Relaxed structures: Pt3AuSi6

In Pt3AuSi6, every Au atom was replaced by Cu or Ag. Each began in the structure of Pt3AuSi6, and the atoms and the lattice relaxed within its symmetry.

Pt3AuSi6 (R-3m), unstable to distortion according to a learned potential, relaxed in PBEsol (VASP):
{"group": "R-3m", "cell": {"a": 3.962, "c": 35.943}, "sites": [["Au", "3b", 0, 0, 0.5], ["Pt", "3a", 0, 0, 0], ["Pt", "6c", 0, 0, 0.4257], ["Si", "6c", 0, 0, 0.0702], ["Si", "6c", 0, 0, 0.208], ["Si", "6c", 0, 0, 0.3587]]}

Pt3AuSi6 (R-3m), unstable to distortion according to a learned potential, relaxed in BEEF-vdW (VASP):
{"group": "R-3m", "cell": {"a": 4.013, "c": 36.484}, "sites": [["Au", "3b", 0, 0, 0.5], ["Pt", "3a", 0, 0, 0], ["Pt", "6c", 0, 0, 0.4251], ["Si", "6c", 0, 0, 0.0697], ["Si", "6c", 0, 0, 0.2101], ["Si", "6c", 0, 0, 0.3584]]}

Pt3CuSi6 (R-3m), relaxed in PBEsol (VASP):
{"group": "R-3m", "cell": {"a": 3.926, "c": 35.083}, "sites": [["Cu", "3b", 0, 0, 0.5], ["Pt", "3a", 0, 0, 0], ["Pt", "6c", 0, 0, 0.4293], ["Si", "6c", 0, 0, 0.0722], ["Si", "6c", 0, 0, 0.2025], ["Si", "6c", 0, 0, 0.3602]]}

Pt3CuSi6 (R-3m), relaxed in BEEF-vdW (VASP):
{"group": "R-3m", "cell": {"a": 3.969, "c": 35.624}, "sites": [["Cu", "3b", 0, 0, 0.5], ["Pt", "3a", 0, 0, 0], ["Pt", "6c", 0, 0, 0.4289], ["Si", "6c", 0, 0, 0.0716], ["Si", "6c", 0, 0, 0.2035], ["Si", "6c", 0, 0, 0.3602]]}

Pt3AgSi6 (R-3m), unstable to distortion according to a learned potential, relaxed in PBEsol (VASP):
{"group": "R-3m", "cell": {"a": 3.981, "c": 35.876}, "sites": [["Ag", "3b", 0, 0, 0.5], ["Pt", "3a", 0, 0, 0], ["Pt", "6c", 0, 0, 0.4255], ["Si", "6c", 0, 0, 0.0703], ["Si", "6c", 0, 0, 0.2114], ["Si", "6c", 0, 0, 0.3581]]}

Pt3AgSi6 (R-3m), unstable to distortion according to a learned potential, relaxed in BEEF-vdW (VASP):
{"group": "R-3m", "cell": {"a": 4.037, "c": 36.504}, "sites": [["Ag", "3b", 0, 0, 0.5], ["Pt", "3a", 0, 0, 0], ["Pt", "6c", 0, 0, 0.4245], ["Si", "6c", 0, 0, 0.0697], ["Si", "6c", 0, 0, 0.2138], ["Si", "6c", 0, 0, 0.3577]]}
